Relaxed structures from a DFT study of Mo substituting for Si at the (011) twin boundary in C54 TiSi2

They can include metastable forms and reference structures, such as a clean host or a free molecule. Learned potentials proposed many of the starting structures, and made any amorphous part.

A periodic cell (MoSi63Ti32), relaxed in r2SCAN:
96
Lattice="9.5577 0 0 4.7789 8.228 8.5215 4.7789 -8.228 8.5215" pbc="T T T"
Ti 5.984 -2.039 2.124
Si 3.586 -0.702 2.132
Si 8.367 -0.701 2.12
Si 1.196 0.74 2.128
Si 5.974 0.74 2.134
Ti 3.579 2.069 2.146
Si 4.794 -2.764 4.247
Si 9.593 -2.727 4.234
Si 7.179 -1.324 4.25
Ti 7.171 -4.108 4.254
Si 11.928 -1.352 4.263
Ti 4.779 0.016 4.262
Ti 9.561 0.023 4.258
Si 7.174 1.345 4.263
Si 11.943 1.343 4.263
Si 4.775 2.783 4.274
Si 9.551 2.791 4.26
Ti 11.941 4.119 4.271
Ti 5.971 -6.152 6.389
Si 3.584 -4.825 6.357
Si 8.362 -4.823 6.422
Mo 10.754 -3.63 6.391
Si 5.972 -3.399 6.391
Ti 3.589 -2.071 6.4
Ti 8.355 -2.07 6.379
Si 10.749 -0.841 6.39
Si 5.973 -0.733 6.39
Si 8.373 0.712 6.392
Si 13.129 0.712 6.389
Ti 5.972 2.051 6.389
Ti 10.751 2.056 6.389
Si 8.363 3.398 6.387
Si 13.14 3.398 6.393
Si 5.972 4.839 6.391
Si 10.751 4.838 6.391
Ti 7.161 -8.221 8.523
Ti 11.943 -8.2 8.518
Si 4.782 -6.894 8.522
Si 9.534 -6.906 8.547
Si 7.155 -5.444 8.537
Si 11.903 -5.393 8.504
Ti 14.331 -4.106 8.528
Si 7.15 -2.764 8.532
Si 11.911 -2.727 8.548
Si 9.572 -1.354 8.517
Si 14.322 -1.324 8.531
Ti 7.165 0.015 8.52
Ti 11.941 0.022 8.523
Si 9.557 1.345 8.515
Si 14.328 1.346 8.516
Si 7.167 2.783 8.507
Si 11.949 2.79 8.521
Ti 4.773 4.133 8.512
Ti 9.561 4.119 8.511
Si 7.167 5.454 8.503
Si 11.944 5.46 8.516
Si 9.554 6.903 8.518
Si 14.328 6.91 8.51
Ti 9.522 -4.083 8.597
Ti 13.133 -6.149 10.639
Si 8.359 -0.702 10.648
Si 5.97 0.74 10.647
Ti 8.363 2.068 10.633
Si 5.972 3.409 10.618
Si 10.761 3.413 10.642
Si 8.384 4.871 10.611
Ti 5.985 6.192 10.617
Si 10.752 -4.82 10.683
Si 15.521 -4.817 10.658
Si 8.338 -3.357 10.691
Si 13.125 -3.371 10.652
Ti 10.737 -2.035 10.684
Ti 15.517 -2.04 10.655
Si 13.135 -0.7 10.659
Si 10.746 0.741 10.652
Ti 13.148 2.08 10.661
Si 13.154 4.859 10.651
Ti 7.2 4.145 12.706
Ti 11.95 -4.096 12.791
Si 9.555 -2.774 12.798
Si 14.337 -2.767 12.785
Si 11.951 -1.319 12.793
Si 16.726 -1.327 12.784
Ti 9.562 0.005 12.779
Ti 14.337 0.029 12.785
Si 7.19 1.322 12.754
Si 11.94 1.334 12.778
Si 9.567 2.783 12.764
Si 14.376 2.836 12.799
Ti 13.142 -2.054 14.912
Ti 17.916 -2.055 14.91
Si 10.75 -0.715 14.911
Si 15.531 -0.741 14.911
Si 8.379 0.742 14.907
Si 13.123 0.742 14.917
Ti 15.53 1.982 14.911

A periodic cell (MoSi127Ti64), relaxed in r2SCAN with the first 40 atoms held:
192
Lattice="9.5577 5.9227 0 -9.5577 5.9227 0 0 0 23.9105" pbc="T T T"
Ti -0.637 1.711 0
Ti -4.143 4.672 0
Ti 0.637 4.673 0
Ti 5.416 4.672 0
Ti -5.416 7.634 0
Ti -0.637 7.634 0
Ti 4.142 7.634 0
Ti 0.637 10.595 0
Si -3 2.649 1.154
Si 1.779 2.649 1.154
Si -6.558 5.611 1.154
Si -1.779 5.611 1.154
Si 3 5.611 1.154
Si 7.779 5.611 1.154
Si -3 8.572 1.154
Si 1.779 8.572 1.154
Si 0.604 0.649 1.992
Si -5.383 3.61 1.992
Si -0.604 3.61 1.992
Si 4.175 3.611 1.992
Si -4.175 6.572 1.992
Si 0.604 6.572 1.992
Si 5.383 6.572 1.992
Si -0.604 9.533 1.992
Si 0.604 0.649 21.918
Si -5.383 3.61 21.918
Si -0.604 3.61 21.918
Si 4.175 3.611 21.918
Si -4.175 6.572 21.918
Si 0.604 6.572 21.918
Si 5.383 6.572 21.918
Si -0.604 9.533 21.918
Si -3 2.649 22.756
Si 1.779 2.649 22.756
Si -6.558 5.611 22.756
Si -1.779 5.611 22.756
Si 3 5.611 22.756
Si 7.779 5.611 22.756
Si -3 8.572 22.756
Si 1.779 8.572 22.756
Ti -1.776 1.579 3.023
Ti -3.001 4.537 3.023
Ti 1.776 4.536 3.024
Ti 6.558 4.538 3.026
Ti -6.557 7.496 3.028
Ti -1.779 7.498 3.028
Ti 2.998 7.504 3.026
Ti 1.778 10.457 3.025
Si 0.59 2.51 3.977
Si -5.369 5.463 3.974
Si -0.589 5.472 3.978
Si 4.184 5.476 3.963
Si -4.187 8.427 3.974
Si 0.585 8.431 3.98
Si 5.367 8.437 3.972
Si -0.59 11.39 3.975
Si -1.791 3.524 5.016
Si 2.995 3.526 5.01
Si -7.771 6.478 5.023
Si -2.991 6.476 5.017
Si 1.781 6.488 5.016
Si 6.567 6.497 5.008
Si -1.789 9.439 5.02
Si 2.987 9.445 5.021
Ti 5.38 4.459 5.942
Ti -0.596 1.487 5.971
Ti 0.596 4.449 5.976
Ti -4.188 4.45 5.985
Ti -5.377 7.391 5.964
Ti -0.602 7.403 5.98
Ti 4.177 7.405 5.96
Ti 0.597 10.359 5.976
Si -2.992 2.406 6.92
Si 1.789 2.416 6.917
Si -6.567 5.36 6.937
Si -1.801 5.37 6.942
Si 2.986 5.366 6.928
Si 7.782 5.371 6.886
Si 1.788 8.313 6.937
Si -3.024 8.344 6.964
Si 4.183 3.419 7.906
Si 5.358 6.394 7.949
Si 0.6 0.461 7.97
Si -5.379 3.401 7.972
Si -0.595 3.417 7.971
Si -4.191 6.416 8.03
Si 0.571 6.372 7.992
Si -0.586 9.342 7.977
Ti -1.781 1.382 8.916
Ti -3.004 4.322 8.924
Ti 1.767 4.349 8.935
Ti 6.584 4.39 8.871
Ti -6.581 7.312 8.915
Ti 3.002 7.278 8.931
Ti 1.777 10.261 8.934
Ti -1.785 7.298 8.955
Si 4.212 5.2 9.94
Si 0.6 2.296 9.97
Si -5.364 5.279 9.984
Si -0.626 5.252 9.986
Si 0.587 8.237 9.98
Si 5.372 8.211 9.958
Mo -4.217 8.327 9.99
Si -0.611 11.178 9.961
Si -1.793 3.248 10.811
Si 2.996 3.224 10.825
Si -7.786 6.215 10.817
Si -3.056 6.192 10.822
Si 1.763 6.232 10.809
Si 6.563 6.239 10.814
Si -1.835 9.185 10.804
Si 2.998 9.176 10.806
Ti -0.633 1.238 11.966
Ti -4.151 4.15 11.98
Ti 0.639 4.191 11.96
Ti 5.423 4.173 11.978
Ti -5.417 7.095 12.001
Ti 4.141 7.143 11.956
Ti -0.635 7.153 11.974
Ti 0.623 10.116 11.964
Si -1.786 3.257 13.118
Si 3.011 3.257 13.147
Si -7.802 6.217 13.13
Si -3.006 6.185 13.133
Si 1.775 6.219 13.115
Si 6.564 6.228 13.123
Si -1.75 9.203 13.13
Si 2.986 9.168 13.114
Si 0.6 2.3 13.963
Si -5.382 5.227 13.982
Si -0.604 5.251 13.963
Si 4.168 5.263 13.973
Si -4.171 8.2 13.992
Si 0.599 8.217 13.964
Si 5.37 8.207 13.965
Si -0.602 11.188 13.965
Ti -1.781 1.376 14.998
Ti -3.003 4.317 15.004
Ti 1.774 4.335 14.997
Ti 6.555 4.33 14.999
Ti -6.562 7.284 15.003
Ti -1.781 7.298 14.983
Ti 2.994 7.295 14.996
Ti 1.778 10.252 14.995
Si 0.591 0.439 15.949
Si -0.592 3.403 15.947
Si 4.182 3.397 15.947
Si -4.186 6.357 15.947
Si 0.585 6.366 15.945
Si -0.592 9.324 15.947
Si -5.373 3.394 15.952
Si 5.367 6.361 15.95
Si -2.995 2.389 16.99
Si 1.785 2.39 16.989
Si -6.567 5.347 16.993
Si 7.768 5.349 16.989
Si -1.788 5.351 16.989
Si 2.988 5.351 16.99
Si -2.989 8.312 16.987
Si 1.785 8.313 16.99
Ti -0.598 1.466 17.942
Ti -4.184 4.433 17.941
Ti 0.596 4.436 17.938
Ti 5.374 4.432 17.937
Ti -5.376 7.391 17.941
Ti -0.598 7.391 17.944
Ti 4.18 7.389 17.945
Ti 0.595 10.357 17.94
Si -1.787 3.512 18.894
Si 2.991 3.512 18.894
Si -7.771 6.475 18.894
Si -2.992 6.475 18.893
Si 1.786 6.475 18.895
Si 6.565 6.473 18.895
Si -1.788 9.435 18.895
Si 2.991 9.433 18.897
Si 0.588 2.502 19.936
Si -5.37 5.462 19.937
Si -0.59 5.463 19.936
Si 4.189 5.461 19.936
Si -4.189 8.424 19.935
Si 0.589 8.425 19.937
Si 5.37 8.424 19.936
Si -0.591 11.386 19.937
Ti -1.778 1.572 20.885
Ti -3.001 4.531 20.887
Ti 1.778 4.531 20.887
Ti 6.557 4.531 20.887
Ti -6.557 7.495 20.885
Ti -1.778 7.494 20.885
Ti 3.001 7.494 20.885
Ti 1.777 10.454 20.888

A periodic cell (MoSi127Ti64), relaxed in r2SCAN with the first 40 atoms held:
192
Lattice="9.5577 5.9227 0 -9.5577 5.9227 0 0 0 23.9105" pbc="T T T"
Ti -0.637 1.711 0
Ti -4.143 4.672 0
Ti 0.637 4.673 0
Ti 5.416 4.672 0
Ti -5.416 7.634 0
Ti -0.637 7.634 0
Ti 4.142 7.634 0
Ti 0.637 10.595 0
Si -3 2.649 1.154
Si 1.779 2.649 1.154
Si -6.558 5.611 1.154
Si -1.779 5.611 1.154
Si 3 5.611 1.154
Si 7.779 5.611 1.154
Si -3 8.572 1.154
Si 1.779 8.572 1.154
Si 0.604 0.649 1.992
Si -5.383 3.61 1.992
Si -0.604 3.61 1.992
Si 4.175 3.611 1.992
Si -4.175 6.572 1.992
Si 0.604 6.572 1.992
Si 5.383 6.572 1.992
Si -0.604 9.533 1.992
Si 0.604 0.649 21.918
Si -5.383 3.61 21.918
Si -0.604 3.61 21.918
Si 4.175 3.611 21.918
Si -4.175 6.572 21.918
Si 0.604 6.572 21.918
Si 5.383 6.572 21.918
Si -0.604 9.533 21.918
Si -3 2.649 22.756
Si 1.779 2.649 22.756
Si -6.558 5.611 22.756
Si -1.779 5.611 22.756
Si 3 5.611 22.756
Si 7.779 5.611 22.756
Si -3 8.572 22.756
Si 1.779 8.572 22.756
Ti -1.778 1.574 3.022
Ti -3.005 4.535 3.018
Ti 1.776 4.536 3.03
Ti 6.556 4.537 3.024
Ti -6.561 7.497 3.029
Ti -1.78 7.497 3.024
Ti 2.997 7.499 3.027
Ti 1.773 10.454 3.023
Si 0.589 2.502 3.972
Si -5.375 5.464 3.968
Si -0.596 5.468 3.975
Si 4.186 5.47 3.967
Si -4.197 8.433 3.975
Si 0.58 8.428 3.983
Si 5.364 8.434 3.971
Si -0.589 11.389 3.978
Si -1.79 3.511 4.999
Si 2.988 3.519 5.027
Si -7.781 6.474 5.024
Si -3.003 6.476 5.01
Si 1.782 6.481 5.021
Si 6.559 6.49 5.009
Si -1.795 9.447 5.018
Si 2.981 9.446 5.02
Ti -0.594 1.483 5.968
Ti -4.196 4.439 5.966
Ti 0.594 4.434 5.968
Ti 5.369 4.452 5.968
Ti -5.391 7.388 5.962
Ti -0.608 7.404 5.987
Ti 4.174 7.41 5.963
Ti 0.577 10.357 6.003
Si -2.992 2.416 6.913
Si 1.782 2.385 6.926
Si -1.798 5.318 6.887
Si -6.582 5.353 6.936
Si 2.985 5.367 6.927
Si 7.766 5.387 6.91
Si -3.029 8.304 6.87
Si 1.791 8.313 6.919
Si 0.56 0.442 7.989
Si -5.373 3.414 7.983
Si -0.583 3.417 7.969
Si 4.179 3.411 7.962
Si -4.223 6.374 7.978
Si 0.612 6.367 7.976
Si 5.355 6.425 7.958
Si -0.662 9.339 8.01
Ti -1.787 7.195 8.811
Ti -1.793 1.411 8.913
Ti 1.791 4.324 8.923
Ti -3.004 4.355 8.937
Ti 6.52 4.408 8.871
Ti -6.557 7.304 8.938
Ti 2.979 7.31 8.943
Ti 1.771 10.253 8.925
Si -4.16 8.245 9.936
Si 0.596 2.308 9.962
Si -0.578 5.217 9.965
Si -5.391 5.257 9.969
Si 4.188 5.271 9.951
Si 0.622 8.144 9.969
Si 5.392 8.216 9.971
Si -0.626 11.24 9.967
Mo -1.727 9.021 10.624
Si -1.787 3.263 10.814
Si 3.023 3.269 10.806
Si -7.8 6.223 10.796
Si 1.801 6.18 10.825
Si 6.623 6.173 10.807
Si -2.928 6.265 10.824
Si 2.99 9.191 10.816
Ti -0.627 1.256 11.976
Ti -4.136 4.218 11.956
Ti 0.642 4.176 11.981
Ti 5.44 4.173 11.964
Ti -0.616 7.1 12.025
Ti -5.409 7.151 11.965
Ti 4.149 7.156 11.964
Ti 0.603 10.131 11.966
Si -1.78 3.266 13.121
Si 3.01 3.254 13.121
Si -7.778 6.22 13.113
Si -2.992 6.221 13.14
Si 1.794 6.21 13.133
Si 6.562 6.222 13.119
Si -1.778 9.187 13.073
Si 3.003 9.178 13.121
Si 0.611 2.293 13.973
Si -0.59 5.236 13.994
Si -5.379 5.254 13.959
Si 4.185 5.254 13.964
Si -4.165 8.219 13.969
Si 0.608 8.226 13.986
Si 5.39 8.223 13.954
Si -0.605 11.185 13.974
Ti -1.775 1.383 14.994
Ti -2.993 4.331 15.003
Ti 1.792 4.328 14.998
Ti 6.57 4.333 14.99
Ti -6.55 7.294 14.988
Ti -1.764 7.293 15.008
Ti 3.009 7.301 14.993
Ti 1.788 10.259 14.999
Si 0.593 0.44 15.946
Si -5.362 3.406 15.945
Si 4.2 3.401 15.943
Si -4.18 6.368 15.943
Si 0.605 6.364 15.948
Si 5.378 6.368 15.942
Si -0.583 9.33 15.949
Si -0.582 3.401 15.954
Si -2.985 2.395 16.989
Si 1.795 2.391 16.986
Si -6.56 5.353 16.991
Si -1.78 5.355 16.991
Si 3 5.351 16.989
Si 7.776 5.357 16.988
Si -2.985 8.317 16.986
Si 1.796 8.317 16.991
Ti -0.589 1.47 17.944
Ti -4.177 4.437 17.94
Ti 0.604 4.434 17.944
Ti 5.382 4.437 17.938
Ti -5.368 7.393 17.942
Ti -0.59 7.394 17.942
Ti 4.188 7.393 17.942
Ti 0.603 10.36 17.942
Si -1.781 3.511 18.897
Si 2.998 3.512 18.894
Si -7.765 6.478 18.893
Si -2.986 6.478 18.893
Si 1.794 6.478 18.891
Si 6.571 6.476 18.893
Si -1.782 9.438 18.894
Si 2.997 9.436 18.897
Si 0.595 2.502 19.938
Si -5.365 5.466 19.935
Si -0.587 5.466 19.935
Si 4.194 5.465 19.934
Si -4.185 8.428 19.934
Si 0.594 8.427 19.936
Si 5.372 8.425 19.937
Si -0.587 11.388 19.935
Ti -1.775 1.573 20.886
Ti -2.999 4.532 20.886
Ti 1.781 4.532 20.886
Ti 6.56 4.532 20.886
Ti -6.554 7.495 20.885
Ti -1.775 7.495 20.887
Ti 3.004 7.495 20.885
Ti 1.781 10.455 20.887

A slab (MoSi127Ti64), relaxed in r2SCAN with the first 40 atoms held:
192
Lattice="9.5577 5.9227 0 -9.5577 5.9227 0 0 0 36.36" pbc="T T F"
Si 0.636 0.672 14.702
Si -5.349 3.63 14.705
Si -0.57 3.63 14.705
Si 4.209 3.63 14.705
Si -4.143 6.595 14.702
Si 0.636 6.595 14.702
Si 5.415 6.595 14.702
Si -0.57 9.553 14.705
Si -2.964 2.669 15.547
Si 1.815 2.669 15.547
Si -6.527 5.633 15.548
Si -1.748 5.633 15.548
Si 3.031 5.633 15.548
Si 7.81 5.633 15.548
Si -2.964 8.592 15.547
Si 1.815 8.592 15.547
Ti -0.604 1.732 16.701
Ti -4.108 4.691 16.7
Ti 0.671 4.692 16.7
Ti 5.45 4.691 16.7
Ti -5.383 7.656 16.701
Ti -0.604 7.655 16.701
Ti 4.175 7.655 16.701
Ti 0.671 10.614 16.7
Si -2.963 2.673 17.856
Si 1.816 2.673 17.856
Si -6.526 5.635 17.856
Si -1.747 5.635 17.856
Si 3.032 5.635 17.856
Si 7.811 5.635 17.856
Si -2.963 8.596 17.856
Si 1.816 8.596 17.856
Si 0.637 0.671 18.694
Si -5.348 3.632 18.695
Si -0.569 3.632 18.695
Si 4.21 3.632 18.695
Si -4.142 6.594 18.694
Si 0.637 6.594 18.694
Si 5.416 6.594 18.694
Si -0.569 9.555 18.695
Si -0.214 3.078 6.499
Si 4.565 3.078 6.499
Si -0.213 9.001 6.499
Si 4.565 9.001 6.499
Si -5.43 5.34 6.906
Si -0.651 5.34 6.906
Si 4.128 5.341 6.906
Si -0.651 11.263 6.906
Ti -2.95 4.286 7.747
Ti 1.828 4.286 7.747
Ti 6.607 4.286 7.747
Ti 1.829 10.209 7.747
Ti -1.767 1.413 7.802
Ti -6.546 7.336 7.801
Ti -1.767 7.336 7.801
Ti 3.011 7.336 7.801
Si -8.889 6.335 8.734
Si -4.11 6.335 8.734
Si 0.668 6.335 8.734
Si 5.447 6.335 8.734
Si -5.332 3.397 8.818
Si -0.554 3.397 8.818
Si 4.225 3.397 8.818
Si -0.554 9.32 8.818
Si -2.967 2.441 9.728
Si 1.812 2.441 9.727
Si -6.502 5.354 9.726
Si -1.723 5.354 9.726
Si 3.056 5.354 9.726
Si 7.835 5.354 9.726
Si -2.967 8.364 9.727
Si 1.812 8.363 9.728
Ti -0.564 1.477 10.703
Ti -4.131 4.471 10.729
Ti 0.648 4.471 10.729
Ti 5.427 4.471 10.728
Ti -5.343 7.4 10.704
Ti -0.564 7.4 10.704
Ti 4.215 7.4 10.704
Ti 0.648 10.394 10.728
Si -1.753 3.527 11.686
Si 3.026 3.527 11.686
Si -7.726 6.507 11.668
Si -2.948 6.507 11.668
Si 1.831 6.507 11.668
Si 6.61 6.507 11.669
Si -1.753 9.45 11.686
Si 3.026 9.45 11.686
Si 0.622 2.517 12.719
Si -5.333 5.481 12.723
Si -0.554 5.48 12.723
Si 4.224 5.481 12.723
Si -4.157 8.44 12.719
Si 0.622 8.44 12.719
Si 5.401 8.44 12.719
Si -0.554 11.403 12.723
Ti -1.749 1.593 13.671
Ti -2.965 4.554 13.672
Ti 1.814 4.553 13.672
Ti 6.593 4.554 13.672
Ti -6.528 7.516 13.671
Ti -1.749 7.516 13.671
Ti 3.03 7.516 13.67
Ti 1.814 10.476 13.673
Ti -1.743 1.592 19.729
Ti -2.967 4.555 19.731
Ti 1.811 4.556 19.726
Ti 6.593 4.556 19.727
Ti -6.525 7.519 19.731
Ti -1.744 7.521 19.733
Ti 3.035 7.518 19.726
Ti 1.812 10.479 19.727
Si 0.619 2.525 20.686
Si -5.334 5.49 20.679
Si -0.559 5.485 20.679
Si 4.224 5.488 20.677
Si 5.402 8.448 20.678
Si -4.155 8.455 20.679
Si 0.625 8.45 20.685
Si -0.55 11.408 20.688
Si -1.752 3.533 21.727
Si 3.02 3.548 21.721
Si -7.74 6.5 21.725
Si -2.958 6.498 21.724
Si 1.817 6.493 21.71
Si 6.6 6.499 21.724
Si -1.756 9.465 21.73
Si 3.024 9.46 21.721
Ti -0.556 1.49 22.704
Ti -4.147 4.456 22.671
Ti 0.62 4.463 22.679
Ti 5.403 4.47 22.683
Ti -5.343 7.428 22.67
Ti -0.565 7.414 22.678
Ti 4.215 7.415 22.673
Ti 0.627 10.383 22.704
Si -2.958 2.417 23.637
Si 1.82 2.435 23.626
Si -6.517 5.378 23.608
Si -1.758 5.372 23.637
Si 3.004 5.392 23.64
Si 7.783 5.376 23.635
Si -2.957 8.345 23.632
Si 1.823 8.302 23.604
Si 0.669 0.461 24.733
Si -5.325 3.434 24.68
Si -0.55 3.428 24.684
Si 4.218 3.465 24.683
Si -4.148 6.386 24.66
Si 0.615 6.377 24.688
Si 5.391 6.386 24.686
Si -0.598 9.355 24.698
Ti -1.774 1.418 25.633
Ti -2.965 4.345 25.65
Ti -1.76 7.3 25.637
Ti -6.51 7.368 25.609
Ti 1.806 10.163 25.563
Ti 1.824 4.349 25.665
Ti 6.599 4.342 25.656
Ti 3.009 7.355 25.671
Si 0.668 2.305 26.6
Si -5.354 5.32 26.581
Si 4.173 5.295 26.645
Si -4.128 8.226 26.625
Si -0.563 5.285 26.686
Si 0.605 8.176 26.659
Si 5.406 8.252 26.662
Si -0.635 11.176 26.654
Mo -7.803 5.996 27.428
Si -2.956 6.248 27.543
Si 6.545 6.26 27.54
Si -1.748 3.332 27.635
Si 1.801 6.224 27.57
Si -1.774 9.142 27.621
Si 3.015 3.199 27.655
Si 2.94 9.308 27.733
Ti -0.64 1.282 28.52
Ti 0.687 4.143 28.594
Ti -4.261 4.302 28.631
Ti 5.376 4.257 28.563
Ti -0.591 7.116 28.648
Ti 4.138 7.19 28.599
Ti -5.261 7.14 28.664
Ti 0.463 10.192 28.772
Si 1.807 1.691 29.347
Si -3.065 2.217 29.398
Si 1.696 8.19 29.52
Si -3.011 8.258 29.54
Si -6.694 5.104 29.598
Si 7.085 5.859 29.813
Si 2.118 5.935 29.887
Si -2.654 5.97 29.862

A slab (MoSi127Ti64), relaxed in r2SCAN with the first 40 atoms held:
192
Lattice="9.5577 5.9227 0 -9.5577 5.9227 0 0 0 36.36" pbc="T T F"
Si 0.636 0.672 14.702
Si -5.349 3.63 14.705
Si -0.57 3.63 14.705
Si 4.209 3.63 14.705
Si -4.143 6.595 14.702
Si 0.636 6.595 14.702
Si 5.415 6.595 14.702
Si -0.57 9.553 14.705
Si -2.964 2.669 15.547
Si 1.815 2.669 15.547
Si -6.527 5.633 15.548
Si -1.748 5.633 15.548
Si 3.031 5.633 15.548
Si 7.81 5.633 15.548
Si -2.964 8.592 15.547
Si 1.815 8.592 15.547
Ti -0.604 1.732 16.701
Ti -4.108 4.691 16.7
Ti 0.671 4.692 16.7
Ti 5.45 4.691 16.7
Ti -5.383 7.656 16.701
Ti -0.604 7.655 16.701
Ti 4.175 7.655 16.701
Ti 0.671 10.614 16.7
Si -2.963 2.673 17.856
Si 1.816 2.673 17.856
Si -6.526 5.635 17.856
Si -1.747 5.635 17.856
Si 3.032 5.635 17.856
Si 7.811 5.635 17.856
Si -2.963 8.596 17.856
Si 1.816 8.596 17.856
Si 0.637 0.671 18.694
Si -5.348 3.632 18.695
Si -0.569 3.632 18.695
Si 4.21 3.632 18.695
Si -4.142 6.594 18.694
Si 0.637 6.594 18.694
Si 5.416 6.594 18.694
Si -0.569 9.555 18.695
Si -0.215 3.079 6.498
Si 4.563 3.079 6.498
Si -0.214 9.001 6.498
Si 4.564 9.002 6.498
Si -5.43 5.341 6.906
Si -0.651 5.341 6.906
Si 4.128 5.341 6.906
Si -0.651 11.263 6.906
Ti -2.95 4.286 7.747
Ti 1.829 4.286 7.747
Ti 6.607 4.286 7.747
Ti 1.829 10.209 7.747
Ti -1.767 1.413 7.802
Ti -6.546 7.336 7.802
Ti -1.767 7.336 7.801
Ti 3.011 7.336 7.801
Si -8.889 6.335 8.735
Si -4.11 6.335 8.735
Si 0.669 6.335 8.734
Si 5.447 6.335 8.734
Si -5.333 3.397 8.818
Si -0.554 3.397 8.818
Si 4.225 3.397 8.818
Si -0.554 9.32 8.818
Si -2.967 2.441 9.727
Si 1.812 2.441 9.728
Si -6.502 5.354 9.726
Si -1.723 5.354 9.726
Si 3.056 5.354 9.726
Si 7.835 5.354 9.726
Si -2.967 8.363 9.727
Si 1.812 8.363 9.727
Ti -0.564 1.477 10.704
Ti -4.131 4.471 10.728
Ti 0.648 4.471 10.729
Ti 5.427 4.471 10.728
Ti -5.343 7.4 10.703
Ti -0.564 7.4 10.704
Ti 4.215 7.4 10.703
Ti 0.648 10.394 10.728
Si -1.753 3.527 11.686
Si 3.026 3.527 11.686
Si -7.726 6.507 11.669
Si -2.947 6.507 11.669
Si 1.831 6.507 11.669
Si 6.61 6.507 11.668
Si -1.752 9.45 11.686
Si 3.026 9.45 11.686
Si 0.622 2.517 12.719
Si -5.333 5.481 12.723
Si -0.555 5.48 12.724
Si 4.225 5.481 12.723
Si -4.157 8.44 12.719
Si 0.621 8.44 12.719
Si 5.4 8.44 12.719
Si -0.554 11.403 12.723
Ti -1.749 1.593 13.671
Ti -2.965 4.553 13.672
Ti 1.814 4.553 13.672
Ti 6.593 4.553 13.672
Ti -6.528 7.516 13.67
Ti -1.749 7.516 13.671
Ti 3.03 7.516 13.671
Ti 1.814 10.476 13.673
Ti -1.742 1.593 19.726
Ti -2.966 4.558 19.723
Ti 1.814 4.557 19.731
Ti 6.593 4.557 19.728
Ti -6.523 7.516 19.731
Ti -1.744 7.517 19.728
Ti 3.033 7.517 19.729
Ti 1.811 10.476 19.728
Si 0.627 2.523 20.677
Si -5.335 5.485 20.677
Si -0.556 5.491 20.686
Si 4.225 5.488 20.676
Si 0.618 8.449 20.691
Si -4.156 8.453 20.683
Si 5.402 8.453 20.676
Si -0.551 11.405 20.685
Si -1.75 3.535 21.708
Si 3.027 3.538 21.731
Si -7.738 6.49 21.727
Si -2.961 6.496 21.72
Si 1.824 6.499 21.727
Si 6.601 6.506 21.715
Si -1.758 9.464 21.727
Si 3.023 9.466 21.725
Ti -0.553 1.499 22.675
Ti -4.153 4.457 22.672
Ti 0.634 4.458 22.679
Ti 5.408 4.471 22.681
Ti -5.342 7.41 22.677
Ti -0.561 7.427 22.709
Ti 4.219 7.428 22.674
Ti 0.619 10.376 22.709
Si -2.946 2.434 23.619
Si 1.832 2.413 23.634
Si -1.762 5.341 23.604
Si -6.54 5.371 23.649
Si 3.028 5.381 23.64
Si 7.807 5.4 23.633
Si -2.977 8.339 23.607
Si 1.841 8.334 23.634
Si 0.626 0.45 24.677
Si -5.326 3.437 24.697
Si -0.534 3.443 24.685
Si 4.233 3.428 24.684
Si -4.163 6.38 24.681
Si 0.668 6.376 24.689
Si 5.412 6.422 24.659
Si -0.611 9.359 24.718
Ti -1.741 1.439 25.617
Ti 6.584 4.406 25.617
Ti -1.732 7.231 25.554
Ti -6.514 7.325 25.636
Ti 3.038 7.327 25.647
Ti 1.854 4.318 25.659
Ti -2.942 4.35 25.674
Ti 1.828 10.244 25.654
Si 0.677 2.291 26.645
Si -5.361 5.301 26.647
Si 4.234 5.301 26.638
Si -4.066 8.222 26.637
Si 5.461 8.21 26.648
Si -0.521 5.246 26.65
Si 0.754 8.136 26.736
Si -0.581 11.307 26.656
Mo -1.522 9.036 27.392
Si -7.728 6.243 27.541
Si 6.678 6.23 27.532
Si -1.714 3.27 27.644
Si 3.087 3.26 27.638
Si 1.908 6.192 27.587
Si -2.873 6.277 27.574
Si 3.076 9.188 27.633
Ti 5.466 4.231 28.526
Ti -0.542 1.253 28.642
Ti 0.661 4.207 28.591
Ti -4.148 4.281 28.565
Ti -5.29 7.145 28.637
Ti 4.265 7.135 28.643
Ti 0.601 10.164 28.575
Ti -0.442 7.029 28.758
Si -2.853 8.156 29.362
Si 1.823 2.232 29.496
Si -3.03 2.309 29.492
Si 1.839 8.199 29.505
Si -7.292 5.85 29.827
Si -2.562 5.856 29.89
Si 2.187 5.921 29.904
Si 6.914 5.976 29.867
